Relaxed structures from a DFT study of an adlayer of CHC on Mo/N-terminated β-Mo2N(001)

They can include metastable forms and reference structures, such as a clean host or a free molecule. Learned potentials proposed many of the starting structures, and made any amorphous part.

A slab (C14H7Mo72N36), relaxed in rev-vdW-DF2 with the first 72 atoms held:
129
Lattice="12.0037 0 0 -3.0009 9.0027 0 0 0 27.5" pbc="T T F"
Mo 1.511 1.5 6
Mo 7.512 1.5 6
Mo -1.49 4.501 6
Mo 4.511 4.501 6
Mo 1.51 7.502 6
Mo 7.512 7.502 6
N 0.01 0 6.094
N 6.012 0 6.094
N 3.011 3.001 6.094
N 9.013 3.001 6.094
N 0.01 6.002 6.094
N 6.012 6.002 6.094
Mo 4.511 1.5 6.189
Mo 10.513 1.5 6.189
Mo 1.511 4.501 6.189
Mo 7.512 4.501 6.189
Mo -1.49 7.502 6.189
Mo 4.511 7.502 6.189
Mo 3.011 0 7.997
Mo 9.013 0 7.997
Mo 0.01 3.001 7.997
Mo 6.012 3.001 7.997
Mo 3.011 6.002 7.997
Mo 9.013 6.002 7.997
N 1.511 1.5 8.091
N 7.512 1.5 8.091
N -1.49 4.501 8.091
N 4.511 4.501 8.091
N 1.51 7.502 8.091
N 7.512 7.502 8.091
Mo 0.01 0 8.185
Mo 6.012 0 8.185
Mo 3.011 3.001 8.185
Mo 9.013 3.001 8.185
Mo 0.01 6.002 8.185
Mo 6.012 6.002 8.185
Mo 4.511 1.5 9.993
Mo 10.513 1.5 9.993
Mo 1.511 4.501 9.993
Mo 7.512 4.501 9.993
Mo -1.49 7.502 9.993
Mo 4.511 7.502 9.993
N 3.011 0 10.088
N 9.013 0 10.088
N 0.01 3.001 10.088
N 6.012 3.001 10.088
N 3.011 6.002 10.088
N 9.013 6.002 10.088
Mo 1.511 1.5 10.182
Mo 7.512 1.5 10.182
Mo -1.49 4.501 10.182
Mo 4.511 4.501 10.182
Mo 1.51 7.502 10.182
Mo 7.512 7.502 10.182
Mo 0.01 0 11.99
Mo 6.012 0 11.99
Mo 3.011 3.001 11.99
Mo 9.013 3.001 11.99
Mo 0.01 6.002 11.99
Mo 6.012 6.002 11.99
N 4.511 1.5 12.084
N 10.513 1.5 12.084
N 1.511 4.501 12.084
N 7.512 4.501 12.084
N -1.49 7.502 12.084
N 4.511 7.502 12.084
Mo 3.011 0 12.178
Mo 9.013 0 12.178
Mo 0.01 3.001 12.178
Mo 6.012 3.001 12.178
Mo 3.011 6.002 12.178
Mo 9.013 6.002 12.178
Mo 1.502 1.494 13.997
N 6.012 5.975 14.036
N 8.987 8.989 14.014
Mo 7.509 1.512 14.146
N 3.003 2.984 14.086
N 9.012 2.996 14.065
Mo 10.51 4.469 14.117
N 0.019 5.986 14.065
Mo 4.525 7.461 14.143
N 3.005 8.989 14.057
Mo 4.518 1.458 14.198
Mo 10.52 1.495 14.242
Mo 4.53 4.455 14.227
Mo 7.43 4.465 14.232
Mo 1.528 4.561 14.218
Mo -1.54 7.492 14.163
Mo 1.5 7.472 14.215
Mo 7.528 7.505 14.164
N 1.526 1.573 16.045
Mo 0.05 3.024 16.12
Mo -0.126 6.131 16.111
Mo 9.186 6.114 16.097
Mo 3.122 8.71 16.097
N 7.367 1.32 16.248
Mo 8.82 2.874 16.172
Mo 6.202 3.006 16.19
Mo 3.044 3.189 16.176
N 10.456 4.463 16.198
Mo 3.105 5.999 16.17
Mo 5.941 6.243 16.209
Mo -2.761 8.893 16.185
Mo 5.933 8.872 16.231
Mo -0.111 8.973 16.222
C 4.537 1.462 16.317
N 4.706 4.527 16.343
N 7.629 7.551 16.283
C 10.532 1.465 16.448
C 7.598 4.71 16.449
N 1.474 7.476 16.373
C 1.404 4.578 16.574
C -1.48 7.389 17.222
C 4.371 7.46 17.258
C 3.875 1.617 17.525
C 9.737 1.301 17.578
C 7.515 3.854 17.585
C 2.277 4.813 17.641
C -1.598 8.555 17.934
C 5.515 7.357 17.983
C 0.043 2.983 18.212
H 10.018 1.447 18.621
H 4.221 1.569 18.559
H 7.546 4.149 18.636
H 2.074 4.64 18.7
H 5.83 7.618 18.993
H -1.419 8.876 18.96
C 0.05 2.978 19.438
H 0.052 2.973 20.51

A slab (C14H7Mo72N36), relaxed in rev-vdW-DF2 with the first 72 atoms held:
129
Lattice="12.0037 0 0 -3.0009 9.0027 0 0 0 27.5" pbc="T T F"
Mo 1.511 1.5 6
Mo 7.512 1.5 6
Mo -1.49 4.501 6
Mo 4.511 4.501 6
Mo 1.51 7.502 6
Mo 7.512 7.502 6
N 0.01 0 6.094
N 6.012 0 6.094
N 3.011 3.001 6.094
N 9.013 3.001 6.094
N 0.01 6.002 6.094
N 6.012 6.002 6.094
Mo 4.511 1.5 6.189
Mo 10.513 1.5 6.189
Mo 1.511 4.501 6.189
Mo 7.512 4.501 6.189
Mo -1.49 7.502 6.189
Mo 4.511 7.502 6.189
Mo 3.011 0 7.997
Mo 9.013 0 7.997
Mo 0.01 3.001 7.997
Mo 6.012 3.001 7.997
Mo 3.011 6.002 7.997
Mo 9.013 6.002 7.997
N 1.511 1.5 8.091
N 7.512 1.5 8.091
N -1.49 4.501 8.091
N 4.511 4.501 8.091
N 1.51 7.502 8.091
N 7.512 7.502 8.091
Mo 0.01 0 8.185
Mo 6.012 0 8.185
Mo 3.011 3.001 8.185
Mo 9.013 3.001 8.185
Mo 0.01 6.002 8.185
Mo 6.012 6.002 8.185
Mo 4.511 1.5 9.993
Mo 10.513 1.5 9.993
Mo 1.511 4.501 9.993
Mo 7.512 4.501 9.993
Mo -1.49 7.502 9.993
Mo 4.511 7.502 9.993
N 3.011 0 10.088
N 9.013 0 10.088
N 0.01 3.001 10.088
N 6.012 3.001 10.088
N 3.011 6.002 10.088
N 9.013 6.002 10.088
Mo 1.511 1.5 10.182
Mo 7.512 1.5 10.182
Mo -1.49 4.501 10.182
Mo 4.511 4.501 10.182
Mo 1.51 7.502 10.182
Mo 7.512 7.502 10.182
Mo 0.01 0 11.99
Mo 6.012 0 11.99
Mo 3.011 3.001 11.99
Mo 9.013 3.001 11.99
Mo 0.01 6.002 11.99
Mo 6.012 6.002 11.99
N 4.511 1.5 12.084
N 10.513 1.5 12.084
N 1.511 4.501 12.084
N 7.512 4.501 12.084
N -1.49 7.502 12.084
N 4.511 7.502 12.084
Mo 3.011 0 12.178
Mo 9.013 0 12.178
Mo 0.01 3.001 12.178
Mo 6.012 3.001 12.178
Mo 3.011 6.002 12.178
Mo 9.013 6.002 12.178
N 6.03 0.019 14.038
Mo 1.539 1.507 14.019
Mo -1.459 4.506 14.042
N 0.032 6.007 14.049
N 0.009 0.005 14.052
N 3.007 3 14.082
N 9.007 3.016 14.08
N 6.005 5.989 14.066
Mo 4.535 1.443 14.201
Mo 10.549 1.537 14.161
Mo 1.523 4.52 14.233
Mo 4.513 4.462 14.199
Mo 7.505 4.507 14.181
Mo -1.443 7.534 14.188
Mo 1.512 7.471 14.182
Mo 4.506 7.534 14.178
Mo 7.551 7.505 14.194
Mo 7.566 1.467 14.263
Mo 9.099 6.086 16.04
Mo 11.881 0.001 16.143
N 1.471 1.623 16.083
Mo -0.242 2.871 16.137
N 10.457 4.519 16.096
Mo 5.908 6.247 16.092
Mo -0.238 8.952 16.136
Mo 8.985 0.004 16.2
Mo 8.949 2.881 16.2
Mo 3.264 3.106 16.179
Mo -0.169 6.138 16.234
Mo 3.118 8.722 16.235
Mo 5.93 2.978 16.269
C 7.512 4.594 16.348
N 4.675 4.654 16.335
Mo 3.112 6.112 16.269
N 1.412 7.509 16.28
C 4.46 1.29 16.381
N 7.426 1.373 16.404
C 1.478 4.51 16.352
N 7.513 7.473 16.351
C -1.644 7.458 17.038
C 10.495 1.29 17.145
C 4.696 7.51 17.232
C 2.188 4.383 17.535
C 4.558 2.03 17.589
C 7.443 3.916 17.566
C 10.392 2.469 17.815
C -1.839 8.557 17.815
C 3.571 7.602 18.001
C -0.172 5.939 18.329
H 4.446 1.682 18.617
H 7.575 4.292 18.583
H 1.847 4.429 18.567
H 10.341 2.803 18.85
H -1.617 8.804 18.854
H 3.319 7.427 19.047
C -0.225 5.835 19.55
H -0.253 5.737 20.616

A slab (C16H8Mo72N36), relaxed in rev-vdW-DF2 with the first 72 atoms held:
132
Lattice="12.0037 0 0 -3.0009 9.0027 0 0 0 27.5" pbc="T T F"
Mo 1.511 1.5 6
Mo 7.512 1.5 6
Mo -1.49 4.501 6
Mo 4.511 4.501 6
Mo 1.51 7.502 6
Mo 7.512 7.502 6
N 0.01 0 6.094
N 6.012 0 6.094
N 3.011 3.001 6.094
N 9.013 3.001 6.094
N 0.01 6.002 6.094
N 6.012 6.002 6.094
Mo 4.511 1.5 6.189
Mo 10.513 1.5 6.189
Mo 1.511 4.501 6.189
Mo 7.512 4.501 6.189
Mo -1.49 7.502 6.189
Mo 4.511 7.502 6.189
Mo 3.011 0 7.997
Mo 9.013 0 7.997
Mo 0.01 3.001 7.997
Mo 6.012 3.001 7.997
Mo 3.011 6.002 7.997
Mo 9.013 6.002 7.997
N 1.511 1.5 8.091
N 7.512 1.5 8.091
N -1.49 4.501 8.091
N 4.511 4.501 8.091
N 1.51 7.502 8.091
N 7.512 7.502 8.091
Mo 0.01 0 8.185
Mo 6.012 0 8.185
Mo 3.011 3.001 8.185
Mo 9.013 3.001 8.185
Mo 0.01 6.002 8.185
Mo 6.012 6.002 8.185
Mo 4.511 1.5 9.993
Mo 10.513 1.5 9.993
Mo 1.511 4.501 9.993
Mo 7.512 4.501 9.993
Mo -1.49 7.502 9.993
Mo 4.511 7.502 9.993
N 3.011 0 10.088
N 9.013 0 10.088
N 0.01 3.001 10.088
N 6.012 3.001 10.088
N 3.011 6.002 10.088
N 9.013 6.002 10.088
Mo 1.511 1.5 10.182
Mo 7.512 1.5 10.182
Mo -1.49 4.501 10.182
Mo 4.511 4.501 10.182
Mo 1.51 7.502 10.182
Mo 7.512 7.502 10.182
Mo 0.01 0 11.99
Mo 6.012 0 11.99
Mo 3.011 3.001 11.99
Mo 9.013 3.001 11.99
Mo 0.01 6.002 11.99
Mo 6.012 6.002 11.99
N 4.511 1.5 12.084
N 10.513 1.5 12.084
N 1.511 4.501 12.084
N 7.512 4.501 12.084
N -1.49 7.502 12.084
N 4.511 7.502 12.084
Mo 3.011 0 12.178
Mo 9.013 0 12.178
Mo 0.01 3.001 12.178
Mo 6.012 3.001 12.178
Mo 3.011 6.002 12.178
Mo 9.013 6.002 12.178
N 6.012 0.018 14.044
Mo 1.513 1.515 14.038
Mo 7.499 1.493 13.952
N 6.035 5.99 14.025
N 3.007 2.998 14.079
N 9.019 2.985 14.117
N 0.039 5.986 14.089
Mo 4.532 7.488 14.14
N -2.978 8.988 14.051
Mo 4.476 1.44 14.181
Mo 10.495 1.478 14.233
Mo -1.467 4.444 14.216
Mo 1.519 4.486 14.249
Mo 4.503 4.542 14.151
Mo 7.555 4.543 14.233
Mo -1.473 7.498 14.176
Mo 1.537 7.494 14.186
Mo 7.533 7.494 14.2
N 7.377 1.449 15.986
Mo 0.043 0.014 16.077
N 1.578 1.603 16.088
Mo 5.949 2.996 16.113
Mo 3.296 3.176 16.145
Mo -0.201 6.111 16.1
Mo 3.015 8.768 16.073
Mo -0.145 8.941 16.063
Mo 8.87 0.015 16.169
Mo -0.023 2.906 16.188
Mo 9.083 3.039 16.197
N 4.715 4.71 16.246
Mo 3.082 6.08 16.15
Mo 5.891 6.368 16.225
Mo 9.055 6.099 16.267
N 1.408 7.431 16.339
N 7.558 7.589 16.288
C 4.458 1.327 16.421
N -1.47 4.507 16.39
C 1.494 4.507 16.435
C 7.502 4.58 16.428
C 10.552 1.432 16.77
C -1.522 7.472 17.078
C 4.335 7.585 17.228
C 7.359 3.715 17.519
C 4.67 2.133 17.552
C 2.293 4.725 17.559
C 9.508 1.394 17.67
C -1.292 8.58 17.815
C 5.463 7.48 17.972
C 0.087 2.913 18.285
C 8.828 6.103 18.354
H 4.58 1.883 18.61
H 7.446 3.96 18.578
H 2.024 4.551 18.603
H 1.291 0.044 18.709
H 9.521 1.484 18.757
H 5.812 7.773 18.962
C 0.129 2.886 19.509
C 8.73 6.147 19.574
H 0.168 2.886 20.581
H 8.649 6.165 20.642

A slab (C16H8Mo72N36), relaxed in rev-vdW-DF2 with the first 72 atoms held:
132
Lattice="12.0037 0 0 -3.0009 9.0027 0 0 0 27.5" pbc="T T F"
Mo 1.511 1.5 6
Mo 7.512 1.5 6
Mo -1.49 4.501 6
Mo 4.511 4.501 6
Mo 1.51 7.502 6
Mo 7.512 7.502 6
N 0.01 0 6.094
N 6.012 0 6.094
N 3.011 3.001 6.094
N 9.013 3.001 6.094
N 0.01 6.002 6.094
N 6.012 6.002 6.094
Mo 4.511 1.5 6.189
Mo 10.513 1.5 6.189
Mo 1.511 4.501 6.189
Mo 7.512 4.501 6.189
Mo -1.49 7.502 6.189
Mo 4.511 7.502 6.189
Mo 3.011 0 7.997
Mo 9.013 0 7.997
Mo 0.01 3.001 7.997
Mo 6.012 3.001 7.997
Mo 3.011 6.002 7.997
Mo 9.013 6.002 7.997
N 1.511 1.5 8.091
N 7.512 1.5 8.091
N -1.49 4.501 8.091
N 4.511 4.501 8.091
N 1.51 7.502 8.091
N 7.512 7.502 8.091
Mo 0.01 0 8.185
Mo 6.012 0 8.185
Mo 3.011 3.001 8.185
Mo 9.013 3.001 8.185
Mo 0.01 6.002 8.185
Mo 6.012 6.002 8.185
Mo 4.511 1.5 9.993
Mo 10.513 1.5 9.993
Mo 1.511 4.501 9.993
Mo 7.512 4.501 9.993
Mo -1.49 7.502 9.993
Mo 4.511 7.502 9.993
N 3.011 0 10.088
N 9.013 0 10.088
N 0.01 3.001 10.088
N 6.012 3.001 10.088
N 3.011 6.002 10.088
N 9.013 6.002 10.088
Mo 1.511 1.5 10.182
Mo 7.512 1.5 10.182
Mo -1.49 4.501 10.182
Mo 4.511 4.501 10.182
Mo 1.51 7.502 10.182
Mo 7.512 7.502 10.182
Mo 0.01 0 11.99
Mo 6.012 0 11.99
Mo 3.011 3.001 11.99
Mo 9.013 3.001 11.99
Mo 0.01 6.002 11.99
Mo 6.012 6.002 11.99
N 4.511 1.5 12.084
N 10.513 1.5 12.084
N 1.511 4.501 12.084
N 7.512 4.501 12.084
N -1.49 7.502 12.084
N 4.511 7.502 12.084
Mo 3.011 0 12.178
Mo 9.013 0 12.178
Mo 0.01 3.001 12.178
Mo 6.012 3.001 12.178
Mo 3.011 6.002 12.178
Mo 9.013 6.002 12.178
Mo 1.508 1.503 14.009
N 6.019 5.987 14.024
N 8.979 8.997 14.033
N 6.024 0.006 14.065
N 3.007 2.973 14.075
N 9.025 3.02 14.091
Mo -1.463 4.468 14.097
Mo 4.516 4.494 14.149
N 0.026 5.993 14.062
Mo 4.556 7.503 14.145
Mo 4.517 1.459 14.189
Mo 7.53 1.511 14.154
Mo 1.53 4.518 14.21
Mo 7.542 4.569 14.236
Mo -1.48 7.548 14.17
Mo 1.499 7.48 14.172
Mo 7.525 7.508 14.2
Mo 10.524 1.517 14.263
N 1.586 1.581 16.064
Mo 0.053 3 16.119
Mo 3.198 3.227 16.148
Mo 3.112 6.028 16.117
Mo -0.125 6.107 16.082
Mo 3.074 8.721 16.099
Mo -0.114 8.935 16.051
N 7.307 1.332 16.249
Mo 8.744 2.844 16.169
Mo 6.025 2.999 16.155
N 10.491 4.462 16.179
N 4.725 4.679 16.22
Mo 9.123 6.09 16.237
Mo 5.949 6.326 16.218
Mo -2.764 8.903 16.18
Mo 5.914 8.933 16.238
N 1.455 7.46 16.329
N 7.62 7.611 16.318
C 4.488 1.389 16.398
C 10.521 1.498 16.469
C 1.465 4.553 16.508
C 7.543 4.647 16.462
C -1.401 7.452 17.107
C 4.354 7.505 17.247
C 4.568 2.189 17.543
C 9.711 1.352 17.594
C 7.311 3.801 17.569
C 2.327 4.796 17.59
C -1.36 8.584 17.868
C 5.485 7.396 17.991
C 0.084 2.976 18.21
C 9.013 6.004 18.328
H 9.991 1.49 18.639
H 4.485 1.91 18.594
H 7.445 4.049 18.621
H 2.101 4.647 18.648
H -1.297 8.838 18.925
H 5.814 7.663 18.995
C 0.114 2.974 19.435
C 8.983 5.98 19.553
H 0.13 2.977 20.507
H 8.965 5.951 20.624

A slab (C16H8Mo72N36), relaxed in rev-vdW-DF2 with the first 72 atoms held:
132
Lattice="12.0037 0 0 -3.0009 9.0027 0 0 0 27.5" pbc="T T F"
Mo 1.511 1.5 6
Mo 7.512 1.5 6
Mo -1.49 4.501 6
Mo 4.511 4.501 6
Mo 1.51 7.502 6
Mo 7.512 7.502 6
N 0.01 0 6.094
N 6.012 0 6.094
N 3.011 3.001 6.094
N 9.013 3.001 6.094
N 0.01 6.002 6.094
N 6.012 6.002 6.094
Mo 4.511 1.5 6.189
Mo 10.513 1.5 6.189
Mo 1.511 4.501 6.189
Mo 7.512 4.501 6.189
Mo -1.49 7.502 6.189
Mo 4.511 7.502 6.189
Mo 3.011 0 7.997
Mo 9.013 0 7.997
Mo 0.01 3.001 7.997
Mo 6.012 3.001 7.997
Mo 3.011 6.002 7.997
Mo 9.013 6.002 7.997
N 1.511 1.5 8.091
N 7.512 1.5 8.091
N -1.49 4.501 8.091
N 4.511 4.501 8.091
N 1.51 7.502 8.091
N 7.512 7.502 8.091
Mo 0.01 0 8.185
Mo 6.012 0 8.185
Mo 3.011 3.001 8.185
Mo 9.013 3.001 8.185
Mo 0.01 6.002 8.185
Mo 6.012 6.002 8.185
Mo 4.511 1.5 9.993
Mo 10.513 1.5 9.993
Mo 1.511 4.501 9.993
Mo 7.512 4.501 9.993
Mo -1.49 7.502 9.993
Mo 4.511 7.502 9.993
N 3.011 0 10.088
N 9.013 0 10.088
N 0.01 3.001 10.088
N 6.012 3.001 10.088
N 3.011 6.002 10.088
N 9.013 6.002 10.088
Mo 1.511 1.5 10.182
Mo 7.512 1.5 10.182
Mo -1.49 4.501 10.182
Mo 4.511 4.501 10.182
Mo 1.51 7.502 10.182
Mo 7.512 7.502 10.182
Mo 0.01 0 11.99
Mo 6.012 0 11.99
Mo 3.011 3.001 11.99
Mo 9.013 3.001 11.99
Mo 0.01 6.002 11.99
Mo 6.012 6.002 11.99
N 4.511 1.5 12.084
N 10.513 1.5 12.084
N 1.511 4.501 12.084
N 7.512 4.501 12.084
N -1.49 7.502 12.084
N 4.511 7.502 12.084
Mo 3.011 0 12.178
Mo 9.013 0 12.178
Mo 0.01 3.001 12.178
Mo 6.012 3.001 12.178
Mo 3.011 6.002 12.178
Mo 9.013 6.002 12.178
Mo 4.519 4.503 13.848
N 9.016 2.996 14.038
N 3.016 8.979 14.04
Mo 7.545 1.443 14.082
Mo 1.528 1.521 14.119
N 3.03 3.012 14.091
Mo 7.528 4.533 14.148
N -0.008 6.013 14.057
N 6.009 6.015 14.095
N -2.976 8.988 14.097
Mo 4.527 1.495 14.212
Mo 10.457 1.46 14.168
Mo 1.465 4.461 14.155
Mo 10.506 4.459 14.186
Mo -1.469 7.51 14.245
Mo 1.509 7.523 14.186
Mo 4.596 7.569 14.222
Mo 7.521 7.507 14.278
N 4.515 4.55 15.835
N 7.427 1.499 16.137
Mo 0.054 3.018 16.128
Mo 6.018 3.138 16.086
Mo 8.913 3.081 16.104
Mo 0.07 5.795 16.088
Mo 2.965 5.87 16.146
Mo 0.056 8.981 16.123
Mo 5.765 0.009 16.195
Mo 11.937 0.122 16.173
Mo 9.108 0.227 16.172
N 1.541 1.539 16.209
Mo 2.888 3.102 16.201
Mo 6.135 5.956 16.2
N 10.499 4.433 16.296
Mo 8.961 5.9 16.262
N 1.438 7.388 16.353
C 4.531 7.541 16.372
N 7.492 7.569 16.431
C -1.539 7.449 16.472
C 4.518 1.584 16.634
C 7.586 4.421 17.098
C 1.339 4.508 17.12
C 10.747 1.462 17.188
C 4.571 6.713 17.487
C 4.37 2.544 17.602
C -1.307 8.291 17.559
C 9.586 1.839 17.784
C 6.433 4.447 17.803
C 2.505 4.597 17.819
C 5.907 0.038 18.298
C 9.124 5.95 18.353
H 4.487 6.941 18.549
H -1.478 8.075 18.616
H 4.523 2.472 18.678
H 9.268 1.796 18.829
H 6.143 4.479 18.849
H 2.79 4.526 18.865
C 6.016 0.108 19.517
C 9.218 5.943 19.575
H 6.114 0.151 20.583
H 9.305 5.945 20.643

A slab (C16H8Mo72N36), relaxed in rev-vdW-DF2 with the first 72 atoms held:
132
Lattice="12.0037 0 0 -3.0009 9.0027 0 0 0 27.5" pbc="T T F"
Mo 1.511 1.5 6
Mo 7.512 1.5 6
Mo -1.49 4.501 6
Mo 4.511 4.501 6
Mo 1.51 7.502 6
Mo 7.512 7.502 6
N 0.01 0 6.094
N 6.012 0 6.094
N 3.011 3.001 6.094
N 9.013 3.001 6.094
N 0.01 6.002 6.094
N 6.012 6.002 6.094
Mo 4.511 1.5 6.189
Mo 10.513 1.5 6.189
Mo 1.511 4.501 6.189
Mo 7.512 4.501 6.189
Mo -1.49 7.502 6.189
Mo 4.511 7.502 6.189
Mo 3.011 0 7.997
Mo 9.013 0 7.997
Mo 0.01 3.001 7.997
Mo 6.012 3.001 7.997
Mo 3.011 6.002 7.997
Mo 9.013 6.002 7.997
N 1.511 1.5 8.091
N 7.512 1.5 8.091
N -1.49 4.501 8.091
N 4.511 4.501 8.091
N 1.51 7.502 8.091
N 7.512 7.502 8.091
Mo 0.01 0 8.185
Mo 6.012 0 8.185
Mo 3.011 3.001 8.185
Mo 9.013 3.001 8.185
Mo 0.01 6.002 8.185
Mo 6.012 6.002 8.185
Mo 4.511 1.5 9.993
Mo 10.513 1.5 9.993
Mo 1.511 4.501 9.993
Mo 7.512 4.501 9.993
Mo -1.49 7.502 9.993
Mo 4.511 7.502 9.993
N 3.011 0 10.088
N 9.013 0 10.088
N 0.01 3.001 10.088
N 6.012 3.001 10.088
N 3.011 6.002 10.088
N 9.013 6.002 10.088
Mo 1.511 1.5 10.182
Mo 7.512 1.5 10.182
Mo -1.49 4.501 10.182
Mo 4.511 4.501 10.182
Mo 1.51 7.502 10.182
Mo 7.512 7.502 10.182
Mo 0.01 0 11.99
Mo 6.012 0 11.99
Mo 3.011 3.001 11.99
Mo 9.013 3.001 11.99
Mo 0.01 6.002 11.99
Mo 6.012 6.002 11.99
N 4.511 1.5 12.084
N 10.513 1.5 12.084
N 1.511 4.501 12.084
N 7.512 4.501 12.084
N -1.49 7.502 12.084
N 4.511 7.502 12.084
Mo 3.011 0 12.178
Mo 9.013 0 12.178
Mo 0.01 3.001 12.178
Mo 6.012 3.001 12.178
Mo 3.011 6.002 12.178
Mo 9.013 6.002 12.178
Mo 4.463 4.512 13.849
Mo 1.501 1.52 13.953
Mo 7.554 1.465 14.035
N 9.012 3.021 14.032
N 0.015 5.999 14.032
N 3.024 8.982 14.046
Mo 4.447 1.45 14.123
N 2.993 3.004 14.098
N 6 5.989 14.116
N -2.972 8.968 14.089
Mo 10.488 1.514 14.162
Mo -1.502 4.52 14.211
Mo 1.475 4.497 14.24
Mo -1.497 7.457 14.232
Mo 1.528 7.488 14.223
Mo 4.506 7.495 14.232
Mo 7.53 7.501 14.246
Mo 7.545 4.53 14.255
N 4.508 4.448 15.845
N 1.497 1.583 15.972
Mo 5.903 2.939 15.963
Mo 5.908 0.141 16.08
Mo 11.891 0.099 16.147
N 7.506 1.542 16.095
Mo -0.043 2.934 16.053
Mo 3.112 5.919 16.126
Mo 3.068 0.11 16.162
Mo 9.116 0.203 16.168
Mo 9.219 2.878 16.198
Mo 0.09 5.908 16.243
Mo 8.97 5.952 16.225
Mo 6.09 6.054 16.181
Mo 3.135 2.847 16.309
N -1.476 4.486 16.357
N 1.534 7.513 16.353
N 7.505 7.553 16.431
C 7.529 4.403 16.542
C -1.481 7.545 16.464
C 4.513 7.664 16.543
C 1.551 4.468 16.672
C 4.665 1.471 17.15
C 10.661 1.453 17.204
C 6.599 4.135 17.536
C -1.552 8.442 17.528
C 4.524 6.689 17.558
C 2.503 4.277 17.681
C 3.521 1.423 17.893
C 9.568 1.711 17.971
C 0.134 5.993 18.326
C 8.859 5.962 18.31
H 6.725 4.259 18.614
H 4.534 6.817 18.642
H -1.525 8.223 18.596
H 2.364 4.479 18.745
H 3.264 1.309 18.944
H 9.306 1.59 19.023
C 8.706 5.98 19.525
C 0.235 6.071 19.544
H 8.628 5.999 20.594
H 0.272 6.144 20.612

A slab (C20H10Mo72N36), relaxed in rev-vdW-DF2 with the first 72 atoms held:
138
Lattice="12.0037 0 0 -3.0009 9.0027 0 0 0 27.5" pbc="T T F"
Mo 1.511 1.5 6
Mo 7.512 1.5 6
Mo -1.49 4.501 6
Mo 4.511 4.501 6
Mo 1.51 7.502 6
Mo 7.512 7.502 6
N 0.01 0 6.094
N 6.012 0 6.094
N 3.011 3.001 6.094
N 9.013 3.001 6.094
N 0.01 6.002 6.094
N 6.012 6.002 6.094
Mo 4.511 1.5 6.189
Mo 10.513 1.5 6.189
Mo 1.511 4.501 6.189
Mo 7.512 4.501 6.189
Mo -1.49 7.502 6.189
Mo 4.511 7.502 6.189
Mo 3.011 0 7.997
Mo 9.013 0 7.997
Mo 0.01 3.001 7.997
Mo 6.012 3.001 7.997
Mo 3.011 6.002 7.997
Mo 9.013 6.002 7.997
N 1.511 1.5 8.091
N 7.512 1.5 8.091
N -1.49 4.501 8.091
N 4.511 4.501 8.091
N 1.51 7.502 8.091
N 7.512 7.502 8.091
Mo 0.01 0 8.185
Mo 6.012 0 8.185
Mo 3.011 3.001 8.185
Mo 9.013 3.001 8.185
Mo 0.01 6.002 8.185
Mo 6.012 6.002 8.185
Mo 4.511 1.5 9.993
Mo 10.513 1.5 9.993
Mo 1.511 4.501 9.993
Mo 7.512 4.501 9.993
Mo -1.49 7.502 9.993
Mo 4.511 7.502 9.993
N 3.011 0 10.088
N 9.013 0 10.088
N 0.01 3.001 10.088
N 6.012 3.001 10.088
N 3.011 6.002 10.088
N 9.013 6.002 10.088
Mo 1.511 1.5 10.182
Mo 7.512 1.5 10.182
Mo -1.49 4.501 10.182
Mo 4.511 4.501 10.182
Mo 1.51 7.502 10.182
Mo 7.512 7.502 10.182
Mo 0.01 0 11.99
Mo 6.012 0 11.99
Mo 3.011 3.001 11.99
Mo 9.013 3.001 11.99
Mo 0.01 6.002 11.99
Mo 6.012 6.002 11.99
N 4.511 1.5 12.084
N 10.513 1.5 12.084
N 1.511 4.501 12.084
N 7.512 4.501 12.084
N -1.49 7.502 12.084
N 4.511 7.502 12.084
Mo 3.011 0 12.178
Mo 9.013 0 12.178
Mo 0.01 3.001 12.178
Mo 6.012 3.001 12.178
Mo 3.011 6.002 12.178
Mo 9.013 6.002 12.178
N 0.018 0.002 14.048
Mo 7.498 1.475 13.97
N 3.006 3.02 14.032
N 6.042 5.996 13.997
N 6.016 0.001 14.073
Mo 1.529 1.518 14.063
N 9.012 3.008 14.101
Mo 4.515 4.536 14.066
N 0.008 5.996 14.074
Mo 1.522 7.497 14.108
Mo 4.489 1.444 14.162
Mo 10.507 1.52 14.188
Mo -1.448 4.471 14.244
Mo 1.505 4.511 14.241
Mo 7.575 4.556 14.231
Mo -1.426 7.528 14.218
Mo 4.537 7.536 14.153
Mo 7.56 7.481 14.163
N 7.406 1.45 15.994
Mo 11.944 0.092 16.11
N 1.59 1.64 16.099
Mo 5.922 2.98 16.083
Mo 3.252 3.163 16.1
N 4.719 4.685 16.137
Mo 3.117 6.078 16.099
Mo 5.949 6.319 16.136
Mo -0.156 8.963 16.118
Mo 8.944 0.056 16.166
Mo -0.051 2.904 16.23
Mo 9.083 2.974 16.197
Mo 9.052 6.06 16.229
N 1.435 7.454 16.207
Mo -0.201 6.112 16.282
N 7.579 7.573 16.258
Mo 3.05 8.766 16.292
C 4.467 1.337 16.389
C 1.513 4.532 16.419
C 7.51 4.529 16.432
N 10.508 4.479 16.412
C 10.563 1.425 17.016
C -1.593 7.508 17.032
C 4.484 7.545 17.158
C 4.505 2.213 17.507
C 7.308 3.68 17.519
C 2.395 4.661 17.505
C -1.709 8.666 17.725
C 9.43 1.43 17.773
C 5.555 7.345 17.943
C 0.14 2.896 18.308
C 8.806 6.056 18.306
C 0.05 6.219 18.341
C 2.918 8.911 18.369
H 4.517 1.974 18.568
H 7.415 3.906 18.58
H 2.157 4.574 18.566
H 1.472 0.051 18.726
H 9.202 1.505 18.835
H 5.94 7.664 18.911
C 0.256 2.813 19.525
C 8.664 6.085 19.522
C 0.265 6.405 19.532
C 2.889 8.966 19.594
H 0.358 2.794 20.591
H 8.574 6.104 20.59
H 0.455 6.523 20.579
H 5.842 0.025 20.663
